Relaxed point defects in Cu4Si4As4S3Se (Cm)

Each is one defect in a periodic cell, named by the atoms that it adds and removes. Nearby atoms may have rearranged, and its site needn't be the most stable one. Unless it was free, the lattice is the bulk crystal's, which may come from another functional.

One interstitial H atom (As12Cu12HS9Se3Si12, charge +1), loosely relaxed in r2SCAN:
49
Lattice="-5.4205 -3.7872 -7.5658 -5.4268 3.7872 7.5646 0.0031 7.5744 -7.5652" pbc="T T T"
Si -5.675 1.882 -10.36
As -4.217 3.774 -10.294
Si -5.674 5.671 -10.346
S -6.784 1.892 -8.556
Cu -2.592 3.765 -8.57
Cu -8.082 3.783 -8.499
S -6.773 5.666 -8.533
Cu -5.428 -1.803 -6.672
Cu -5.442 1.8 -6.697
Se -4.087 3.793 -6.674
Cu -5.462 5.769 -6.659
Se -9.528 7.558 -6.676
S -4.053 0.002 -6.621
S -9.454 3.767 -6.641
S -3.912 7.442 -6.637
As -6.929 1.883 -4.856
As -6.901 -1.891 -4.815
Si -3.015 0.014 -4.767
As -1.508 1.883 -4.826
Si -8.406 3.775 -4.795
As -6.937 5.678 -4.816
As -1.48 5.653 -4.828
Si -8.377 -0.013 -4.707
Si -2.963 3.774 -4.724
Si -8.41 7.552 -4.732
Si -2.898 7.557 -4.686
Si -5.703 1.901 -2.831
As -9.638 3.779 -2.76
Si -5.702 5.661 -2.791
Si -5.688 9.461 -2.805
As -4.239 0.013 -2.738
As -4.233 3.778 -2.738
As -4.232 7.559 -2.737
S -6.887 1.865 -1.068
Cu -2.566 3.764 -1.059
Cu -8.066 -0.069 -1.012
Cu -2.608 -0.02 -0.996
S -1.339 1.878 -0.976
S -6.778 5.664 -0.966
S -6.768 9.444 -0.984
Cu -8.11 3.796 -0.91
Cu -5.877 2.399 0.819
Se -4.026 3.792 0.863
Cu -5.437 5.758 0.9
Cu -5.429 9.342 0.88
H -4.531 1.103 1.002
As -6.995 1.893 2.785
As -4.246 3.775 4.816
Si -5.692 5.678 4.76

One interstitial H atom (As12Cu12HS9Se3Si12, charge -1), relaxed in r2SCAN:
49
Lattice="-5.4205 -3.7872 -7.5658 -5.4268 3.7872 7.5646 0.0031 7.5744 -7.5652" pbc="T T T"
Si -5.784 5.701 -10.46
Si -5.678 1.917 -10.359
As -4.26 3.839 -10.302
S -6.797 1.912 -8.551
Cu -2.633 3.815 -8.567
S -6.85 5.707 -8.616
Cu -8.1 3.804 -8.478
S -1.391 5.717 -8.527
Cu -5.537 5.82 -6.788
Cu -5.483 1.818 -6.655
Se -4.143 3.816 -6.683
Se -9.54 7.63 -6.693
S -4.127 7.626 -6.711
Cu -5.558 -1.778 -6.604
S -4.105 -0.001 -6.63
S -9.475 3.804 -6.629
As -7.103 -2.019 -4.827
Si -3.037 0.022 -4.794
As -6.977 1.898 -4.808
As -1.582 1.927 -4.821
Si -8.433 3.807 -4.776
As -6.955 5.708 -4.827
As -1.433 5.664 -4.825
Si -3.308 7.156 -4.78
Si -8.392 -0.041 -4.733
Si -3.001 3.866 -4.727
H -4.128 5.849 -4.708
Si -8.433 7.589 -4.732
As -4.274 0.008 -2.775
Si -5.708 1.925 -2.804
Si -5.736 5.729 -2.758
Si -5.729 9.51 -2.782
As -9.671 3.789 -2.744
As -4.258 3.826 -2.723
As -4.285 7.632 -2.67
Cu -8.072 0.044 -1.046
Cu -2.719 0.017 -0.96
S -6.809 1.928 -0.988
S -1.39 1.899 -0.983
Cu -2.63 3.792 -0.997
Cu -8.146 3.792 -0.911
S -6.851 5.685 -0.948
Cu -5.498 1.857 0.898
Se -4.127 3.832 0.897
Cu -5.493 5.815 0.921
Cu -5.425 9.408 0.867
As -6.98 1.915 2.757
As -4.274 3.822 4.801
Si -5.748 5.699 4.75
